Relaxed surfaces of Ga5CoO9 (C2/m)

Miller indices refer to the conventional cell with roughly a = 12.1 Å, b = 9.0 Å, c = 5.8 Å, beta = 103.8°. A slab's termination, or an adsorbate's site, needn't be the most stable one. Unless it was free, the lattice is the bulk crystal's, which may come from another functional.

A (100) slab with H2O added as an adsorbate (8 Co, 40 Ga, 2 H and 73 O atoms), relaxed in r2SCAN with the first 36 atoms held:
123
Lattice="5.7764 9.038 0 -5.7764 9.038 0 0 0 24.0561" pbc="T T F"
O -3.102 5.993 5.848
O 2.675 5.995 5.847
O -5.585 9.037 5.803
O -3.091 9.037 5.79
O 0.191 9.036 5.804
O 2.686 9.037 5.791
O -3.103 12.08 5.847
O 2.675 12.081 5.848
O 0.205 3.04 5.863
O 0.204 5.996 5.862
O 0.204 12.077 5.863
O 0.205 15.034 5.862
Co 1.44 4.52 6.034
Co 1.44 13.555 6.034
Ga -4.335 7.522 6.085
Ga 1.441 7.523 6.085
Ga -4.336 10.552 6.084
Ga 1.441 10.553 6.085
Ga -1.453 3.04 6.728
Ga -1.454 5.996 6.728
Ga -1.453 9.036 6.66
Ga 4.325 9.038 6.66
Ga -1.455 12.077 6.727
Ga -1.452 15.034 6.727
O -1.469 7.54 7.745
O 4.309 7.541 7.745
O -1.468 10.533 7.745
O 4.309 10.533 7.745
O -1.442 4.518 7.82
O -1.441 13.556 7.819
O 1.468 4.518 7.861
O 1.468 13.556 7.862
O -4.324 7.542 7.982
O 1.452 7.541 7.982
O -4.323 10.533 7.981
O 1.452 10.532 7.982
Ga 1.403 3.041 8.941
Ga 1.406 5.995 8.942
Ga 1.407 12.079 8.944
Ga 1.409 15.034 8.944
Ga -4.357 9.037 9.032
Ga 1.417 9.037 9.03
Co -1.449 4.519 9.736
Ga -1.376 7.512 9.676
Ga 4.392 7.512 9.671
Ga -1.383 10.561 9.671
Ga 4.393 10.561 9.67
Co -1.455 13.557 9.731
O -0.2 3.06 9.832
O -0.198 5.973 9.83
O -0.198 9.039 9.844
O 5.578 9.036 9.846
O -0.201 12.102 9.834
O -0.199 15.012 9.834
O -2.729 5.991 9.854
O 3.041 5.99 9.853
O -2.741 9.032 9.923
O 3.031 9.032 9.922
O -2.737 12.087 9.852
O 3.045 12.087 9.854
O -1.583 4.525 11.644
O -1.6 13.557 11.631
O 1.624 4.524 11.729
O -4.134 7.579 11.722
O -1.595 7.56 11.717
O 1.627 7.577 11.742
O 4.167 7.563 11.703
O -4.138 10.489 11.713
O -1.607 10.51 11.698
O 1.638 10.494 11.715
O 4.168 10.507 11.699
O 1.641 13.558 11.708
Co -2.881 9.035 11.822
Co 2.888 9.036 11.823
Ga -2.948 6.043 11.886
Ga 2.815 6.043 11.886
Ga -2.964 12.034 11.877
Ga 2.824 12.032 11.88
Ga 0.02 13.556 12.514
Ga 0.032 1.473 12.6
Ga 0.018 4.54 12.573
Ga 0.031 10.516 12.6
Ga 0.032 16.596 12.604
Ga 0.031 7.541 12.664
O -0.012 3.011 13.573
O -0.014 12.062 13.566
O -0.017 15.05 13.567
O -0.007 6.013 13.661
O -2.9 9.04 13.731
O 2.882 9.043 13.73
O 5.745 9.034 13.687
O -0.025 9.051 13.696
O -2.871 6.014 13.815
O 2.903 6.013 13.816
O -2.868 12.054 13.8
O 2.903 12.056 13.805
Ga -2.887 7.564 14.824
Ga 2.89 7.565 14.818
Ga -2.888 10.515 14.824
Ga 2.889 10.516 14.826
Ga -2.889 13.546 14.886
Ga 2.891 13.55 14.892
Ga -0.006 2.98 15.46
Co -0.003 9.068 15.52
Ga -0.004 12.053 15.462
Ga -0.003 15.07 15.461
Co -0.003 18.064 15.516
Ga -0.043 6.039 15.615
O -4.545 7.555 15.69
O -1.249 7.603 15.708
O 1.256 7.609 15.716
O 4.536 7.556 15.708
O -4.542 10.497 15.695
O -1.241 10.531 15.708
O 1.235 10.534 15.7
O 4.536 10.497 15.71
O 1.246 13.56 15.749
O -1.254 4.478 15.766
O 1.269 4.461 15.781
O -1.252 13.56 15.766
O 0.264 6.073 17.721
H 0.858 6.839 17.719
H 0.845 5.297 17.756

A (100) slab with H2O added as an adsorbate (8 Co, 40 Ga, 2 H and 73 O atoms), relaxed in r2SCAN with the first 36 atoms held:
123
Lattice="5.7764 9.038 0 -5.7764 9.038 0 0 0 24.0561" pbc="T T F"
O -3.102 5.993 5.848
O 2.675 5.995 5.847
O -5.585 9.037 5.803
O -3.091 9.037 5.79
O 0.191 9.036 5.804
O 2.686 9.037 5.791
O -3.103 12.08 5.847
O 2.675 12.081 5.848
O 0.205 3.04 5.863
O 0.204 5.996 5.862
O 0.204 12.077 5.863
O 0.205 15.034 5.862
Co 1.44 4.52 6.034
Co 1.44 13.555 6.034
Ga -4.335 7.522 6.085
Ga 1.441 7.523 6.085
Ga -4.336 10.552 6.084
Ga 1.441 10.553 6.085
Ga -1.453 3.04 6.728
Ga -1.454 5.996 6.728
Ga -1.453 9.036 6.66
Ga 4.325 9.038 6.66
Ga -1.455 12.077 6.727
Ga -1.452 15.034 6.727
O -1.469 7.54 7.745
O 4.309 7.541 7.745
O -1.468 10.533 7.745
O 4.309 10.533 7.745
O -1.442 4.518 7.82
O -1.441 13.556 7.819
O 1.468 4.518 7.861
O 1.468 13.556 7.862
O -4.324 7.542 7.982
O 1.452 7.541 7.982
O -4.323 10.533 7.981
O 1.452 10.532 7.982
Ga 1.405 3.041 8.941
Ga 1.407 5.995 8.943
Ga 1.407 12.078 8.943
Ga 1.405 15.033 8.941
Ga -4.359 9.037 9.031
Ga 1.42 9.037 9.032
Co -1.454 4.518 9.731
Ga -1.383 7.513 9.672
Ga 4.397 7.512 9.674
Ga -1.383 10.561 9.672
Ga 4.397 10.562 9.675
Co -1.454 13.555 9.73
O -0.2 3.065 9.832
O -0.2 5.974 9.834
O -0.198 9.037 9.846
O 5.579 9.037 9.844
O -0.2 12.099 9.833
O -0.2 15.009 9.832
O -2.734 5.992 9.851
O 3.045 5.991 9.851
O -2.746 9.037 9.926
O 3.034 9.037 9.925
O -2.734 12.082 9.851
O 3.045 12.083 9.851
O -1.595 4.519 11.631
O -1.595 13.555 11.631
O 1.639 4.521 11.708
O -4.143 7.583 11.73
O -1.607 7.565 11.704
O 1.641 7.582 11.723
O 4.175 7.565 11.707
O -4.143 10.491 11.73
O -1.607 10.509 11.704
O 1.641 10.492 11.723
O 4.175 10.509 11.708
O 1.639 13.553 11.707
Co -2.888 9.037 11.826
Co 2.896 9.037 11.826
Ga -2.961 6.045 11.879
Ga 2.826 6.044 11.882
Ga -2.961 12.029 11.879
Ga 2.826 12.03 11.883
Ga 0.022 4.517 12.516
Ga 0.021 13.557 12.515
Ga 0.03 1.456 12.639
Ga 0.034 7.559 12.608
Ga 0.034 10.514 12.607
Ga 0.03 16.618 12.638
O -0.005 3.025 13.571
O -0.013 6.013 13.57
O -0.012 12.061 13.57
O -0.005 15.048 13.57
O -2.904 9.037 13.744
O -0.037 9.037 13.691
O 2.881 9.037 13.742
O 5.744 9.037 13.734
O -2.869 6.013 13.807
O 2.91 6.013 13.811
O -2.869 12.061 13.807
O 2.91 12.061 13.811
Ga -2.878 7.553 14.823
Ga 2.904 7.557 14.83
Ga -2.877 10.521 14.822
Ga 2.904 10.517 14.83
Ga -2.887 4.518 14.892
Ga -2.887 13.555 14.893
Ga -0.01 3.02 15.459
Ga 0.002 6.04 15.464
Co 0.005 9.037 15.518
Ga 0.002 12.034 15.464
Ga -0.009 15.054 15.458
Co -5.772 9.036 15.624
O -4.513 7.52 15.736
O 4.544 7.526 15.718
O -1.233 7.565 15.713
O 1.24 7.561 15.69
O -1.233 10.509 15.713
O 1.24 10.513 15.69
O 4.543 10.549 15.717
O -4.514 10.555 15.734
O -1.249 4.533 15.766
O 1.248 4.526 15.755
O -1.249 13.541 15.765
O 1.248 13.548 15.755
H -5.025 8.259 17.637
O -5.601 9.04 17.563
H -4.992 9.797 17.619

A (100) slab with NH3 added as an adsorbate (8 Co, 40 Ga, 3 H, 1 N and 72 O atoms), relaxed in r2SCAN with the first 36 atoms held:
124
Lattice="5.7764 9.038 0 -5.7764 9.038 0 0 0 24.0561" pbc="T T F"
O -3.102 5.993 5.848
O 2.675 5.995 5.847
O -5.585 9.037 5.803
O -3.091 9.037 5.79
O 0.191 9.036 5.804
O 2.686 9.037 5.791
O -3.103 12.08 5.847
O 2.675 12.081 5.848
O 0.205 3.04 5.863
O 0.204 5.996 5.862
O 0.204 12.077 5.863
O 0.205 15.034 5.862
Co 1.44 4.52 6.034
Co 1.44 13.555 6.034
Ga -4.335 7.522 6.085
Ga 1.441 7.523 6.085
Ga -4.336 10.552 6.084
Ga 1.441 10.553 6.085
Ga -1.453 3.04 6.728
Ga -1.454 5.996 6.728
Ga -1.453 9.036 6.66
Ga 4.325 9.038 6.66
Ga -1.455 12.077 6.727
Ga -1.452 15.034 6.727
O -1.469 7.54 7.745
O 4.309 7.541 7.745
O -1.468 10.533 7.745
O 4.309 10.533 7.745
O -1.442 4.518 7.82
O -1.441 13.556 7.819
O 1.468 4.518 7.861
O 1.468 13.556 7.862
O -4.324 7.542 7.982
O 1.452 7.541 7.982
O -4.323 10.533 7.981
O 1.452 10.532 7.982
Ga 1.406 3.041 8.942
Ga 1.405 5.995 8.943
Ga 1.405 12.078 8.942
Ga 1.406 15.034 8.943
Ga -4.357 9.037 9.033
Ga 1.418 9.037 9.032
Co -1.455 4.517 9.731
Ga -1.379 7.512 9.676
Ga 4.392 7.513 9.672
Ga -1.379 10.562 9.675
Ga 4.392 10.561 9.672
Co -1.454 13.557 9.731
O -0.2 3.061 9.833
O -0.201 5.97 9.832
O -0.198 9.037 9.843
O 5.579 9.037 9.846
O -0.2 12.103 9.832
O -0.2 15.013 9.833
O -2.732 5.99 9.851
O 3.043 5.991 9.851
O -2.743 9.037 9.926
O 3.031 9.037 9.926
O -2.732 12.083 9.85
O 3.042 12.082 9.851
O -1.596 4.516 11.632
O -1.595 13.557 11.632
O 1.639 4.515 11.709
O -4.135 7.581 11.725
O -1.602 7.564 11.707
O 1.634 7.581 11.731
O 4.169 7.564 11.704
O -4.135 10.492 11.725
O -1.601 10.51 11.707
O 1.634 10.492 11.731
O 4.169 10.509 11.705
O 1.638 13.558 11.71
Co -2.88 9.037 11.827
Co 2.888 9.037 11.828
Ga -2.95 6.044 11.882
Ga 2.815 6.045 11.882
Ga -2.95 12.03 11.881
Ga 2.815 12.029 11.881
Ga 0.021 4.521 12.516
Ga 0.02 13.552 12.518
Ga 0.032 1.476 12.607
Ga 0.032 7.585 12.642
Ga 0.032 10.487 12.644
Ga 0.032 16.597 12.607
O -0.013 3.023 13.57
O -0.013 6.012 13.571
O -0.013 12.061 13.574
O -0.013 15.05 13.571
O -2.892 9.037 13.744
O -0.029 9.036 13.738
O 2.878 9.036 13.744
O 5.746 9.036 13.691
O -2.867 6.014 13.811
O 2.907 6.012 13.811
O -2.868 12.062 13.81
O 2.907 12.062 13.81
Ga -2.878 7.555 14.829
Ga 2.885 7.554 14.828
Ga -2.88 10.519 14.826
Ga 2.886 10.519 14.826
Ga -2.884 4.519 14.894
Ga -2.884 13.556 14.895
Ga -0.002 2.996 15.462
Ga 0 6.02 15.458
Co 5.775 9.037 15.518
Ga 0 12.055 15.461
Ga -0.002 15.078 15.463
O -1.253 7.517 15.748
O 1.25 7.517 15.731
O -4.539 7.563 15.699
O 4.538 7.565 15.714
Co -0.001 9.037 15.664
O -4.54 10.512 15.699
O 4.538 10.509 15.713
O -1.256 10.557 15.748
O 1.253 10.558 15.733
O -1.248 4.506 15.772
O 1.25 4.505 15.758
O -1.247 13.568 15.773
O 1.251 13.569 15.76
N -0.002 9.057 17.573
H -0.33 8.165 17.925
H 0.933 9.253 17.915
H -0.64 9.793 17.86

A (100) slab with NH3 added as an adsorbate (8 Co, 40 Ga, 3 H, 1 N and 72 O atoms), relaxed in r2SCAN with the first 36 atoms held:
124
Lattice="5.7764 9.038 0 -5.7764 9.038 0 0 0 24.0561" pbc="T T F"
O -3.102 5.993 5.848
O 2.675 5.995 5.847
O -5.585 9.037 5.803
O -3.091 9.037 5.79
O 0.191 9.036 5.804
O 2.686 9.037 5.791
O -3.103 12.08 5.847
O 2.675 12.081 5.848
O 0.205 3.04 5.863
O 0.204 5.996 5.862
O 0.204 12.077 5.863
O 0.205 15.034 5.862
Co 1.44 4.52 6.034
Co 1.44 13.555 6.034
Ga -4.335 7.522 6.085
Ga 1.441 7.523 6.085
Ga -4.336 10.552 6.084
Ga 1.441 10.553 6.085
Ga -1.453 3.04 6.728
Ga -1.454 5.996 6.728
Ga -1.453 9.036 6.66
Ga 4.325 9.038 6.66
Ga -1.455 12.077 6.727
Ga -1.452 15.034 6.727
O -1.469 7.54 7.745
O 4.309 7.541 7.745
O -1.468 10.533 7.745
O 4.309 10.533 7.745
O -1.442 4.518 7.82
O -1.441 13.556 7.819
O 1.468 4.518 7.861
O 1.468 13.556 7.862
O -4.324 7.542 7.982
O 1.452 7.541 7.982
O -4.323 10.533 7.981
O 1.452 10.532 7.982
Ga 1.406 3.041 8.942
Ga 1.406 5.995 8.942
Ga 1.405 12.078 8.942
Ga 1.407 15.034 8.942
Ga -4.357 9.038 9.033
Ga 1.418 9.037 9.032
Co -1.454 4.517 9.731
Ga -1.379 7.512 9.676
Ga 4.393 7.513 9.672
Ga -1.379 10.562 9.676
Ga 4.393 10.561 9.672
Co -1.454 13.557 9.731
O -0.199 3.061 9.834
O -0.2 5.97 9.832
O -0.198 9.037 9.842
O 5.579 9.037 9.847
O -0.2 12.103 9.831
O -0.199 15.013 9.834
O -2.732 5.99 9.851
O 3.043 5.991 9.852
O -2.743 9.037 9.927
O 3.031 9.037 9.927
O -2.732 12.084 9.851
O 3.043 12.082 9.852
O -1.595 4.516 11.632
O -1.595 13.558 11.632
O 1.638 4.516 11.71
O -4.135 7.581 11.726
O -1.601 7.564 11.707
O 1.633 7.582 11.731
O 4.169 7.564 11.705
O -4.135 10.493 11.726
O -1.601 10.511 11.707
O 1.633 10.492 11.731
O 4.169 10.51 11.706
O 1.639 13.558 11.71
Co -2.88 9.037 11.826
Co 2.888 9.037 11.828
Ga -2.95 6.044 11.881
Ga 2.815 6.045 11.882
Ga -2.95 12.03 11.881
Ga 2.816 12.028 11.882
Ga 0.021 4.521 12.518
Ga 0.021 13.553 12.517
Ga 0.032 1.476 12.608
Ga 0.032 7.586 12.644
Ga 0.031 10.489 12.644
Ga 0.032 16.596 12.608
O -0.013 3.022 13.572
O -0.012 6.012 13.574
O -0.012 12.062 13.574
O -0.013 15.05 13.572
O -2.891 9.038 13.743
O -0.028 9.038 13.738
O 2.877 9.037 13.745
O 5.746 9.036 13.691
O -2.867 6.012 13.81
O 2.908 6.012 13.811
O -2.867 12.062 13.809
O 2.908 12.061 13.811
Ga -2.878 7.555 14.826
Ga 2.886 7.555 14.828
Ga -2.878 10.52 14.827
Ga 2.886 10.519 14.829
Ga -2.882 4.518 14.895
Ga -2.883 13.556 14.894
Ga -0.002 2.995 15.464
Ga 0.002 6.02 15.461
Co 5.776 9.036 15.519
Ga 0.001 12.054 15.461
Ga -0.001 15.078 15.464
O -1.254 7.517 15.747
O 1.252 7.517 15.733
O -4.538 7.562 15.698
O 4.538 7.565 15.714
Co -0.002 9.037 15.663
O -4.539 10.51 15.698
O 4.538 10.507 15.714
O -1.254 10.558 15.748
O 1.252 10.557 15.733
O -1.245 4.505 15.774
O 1.251 4.503 15.759
O -1.247 13.568 15.774
O 1.252 13.57 15.76
N -0.003 9.037 17.575
H -0.49 8.205 17.892
H 0.945 9.048 17.931
H -0.505 9.86 17.891

A (100) slab (8 Co, 40 Ga and 72 O atoms), relaxed in r2SCAN with the first 36 atoms held:
120
Lattice="5.7764 9.038 0 -5.7764 9.038 0 0 0 24.0561" pbc="T T F"
O -3.102 5.993 5.848
O 2.675 5.995 5.847
O -5.585 9.037 5.803
O -3.091 9.037 5.79
O 0.191 9.036 5.804
O 2.686 9.037 5.791
O -3.103 12.08 5.847
O 2.675 12.081 5.848
O 0.205 3.04 5.863
O 0.204 5.996 5.862
O 0.204 12.077 5.863
O 0.205 15.034 5.862
Co 1.44 4.52 6.034
Co 1.44 13.555 6.034
Ga -4.335 7.522 6.085
Ga 1.441 7.523 6.085
Ga -4.336 10.552 6.084
Ga 1.441 10.553 6.085
Ga -1.453 3.04 6.728
Ga -1.454 5.996 6.728
Ga -1.453 9.036 6.66
Ga 4.325 9.038 6.66
Ga -1.455 12.077 6.727
Ga -1.452 15.034 6.727
O -1.469 7.54 7.745
O 4.309 7.541 7.745
O -1.468 10.533 7.745
O 4.309 10.533 7.745
O -1.442 4.518 7.82
O -1.441 13.556 7.819
O 1.468 4.518 7.861
O 1.468 13.556 7.862
O -4.324 7.542 7.982
O 1.452 7.541 7.982
O -4.323 10.533 7.981
O 1.452 10.532 7.982
Ga 1.407 3.041 8.942
Ga 1.407 5.995 8.943
Ga 1.407 12.078 8.943
Ga 1.407 15.034 8.943
Ga -4.358 9.038 9.032
Ga 1.418 9.037 9.031
Co -1.453 4.518 9.732
Ga -1.382 7.512 9.672
Ga 4.394 7.512 9.672
Ga -1.382 10.562 9.672
Ga 4.394 10.562 9.672
Co -1.453 13.556 9.731
O -0.199 3.062 9.833
O -0.199 5.973 9.833
O -0.198 9.037 9.845
O 5.579 9.037 9.845
O -0.199 12.1 9.833
O -0.199 15.011 9.833
O -2.732 5.99 9.853
O 3.045 5.99 9.852
O -2.743 9.037 9.924
O 3.033 9.037 9.924
O -2.732 12.084 9.852
O 3.044 12.084 9.853
O -1.593 4.518 11.634
O -1.593 13.556 11.633
O 1.637 4.518 11.711
O -4.137 7.581 11.724
O -1.604 7.565 11.705
O 1.639 7.581 11.723
O 4.172 7.564 11.704
O -4.137 10.493 11.724
O -1.604 10.51 11.704
O 1.639 10.493 11.723
O 4.172 10.509 11.705
O 1.638 13.556 11.712
Co -2.883 9.037 11.825
Co 2.893 9.037 11.825
Ga -2.954 6.042 11.885
Ga 2.822 6.042 11.884
Ga -2.954 12.031 11.885
Ga 2.822 12.031 11.885
Ga 0.021 4.517 12.525
Ga 0.021 13.557 12.524
Ga 0.033 1.476 12.615
Ga 0.033 7.559 12.615
Ga 0.033 10.516 12.615
Ga 0.033 16.597 12.615
O -0.012 3.022 13.576
O -0.012 6.013 13.575
O -0.012 12.062 13.576
O -0.012 15.051 13.576
O -2.898 9.038 13.738
O -0.029 9.038 13.694
O 2.883 9.037 13.738
O 5.747 9.036 13.696
O -2.867 6.014 13.812
O 2.907 6.014 13.812
O -2.868 12.06 13.812
O 2.907 12.06 13.813
Ga -2.884 7.559 14.829
Ga 2.893 7.558 14.829
Ga -2.884 10.516 14.83
Ga 2.893 10.515 14.83
Ga -2.884 4.518 14.898
Ga -2.885 13.556 14.897
Ga -0.001 3.002 15.473
Ga -0.001 6.033 15.472
Co 0 9.037 15.521
Co 5.776 9.036 15.522
Ga -0.001 12.041 15.472
Ga -0.001 15.07 15.473
O -4.541 7.557 15.696
O -1.235 7.562 15.709
O 1.235 7.559 15.695
O 4.541 7.56 15.711
O -4.541 10.515 15.696
O -1.235 10.513 15.71
O 1.235 10.515 15.694
O 4.541 10.512 15.71
O -1.245 4.518 15.766
O 1.248 4.518 15.753
O -1.247 13.556 15.767
O 1.249 13.556 15.755
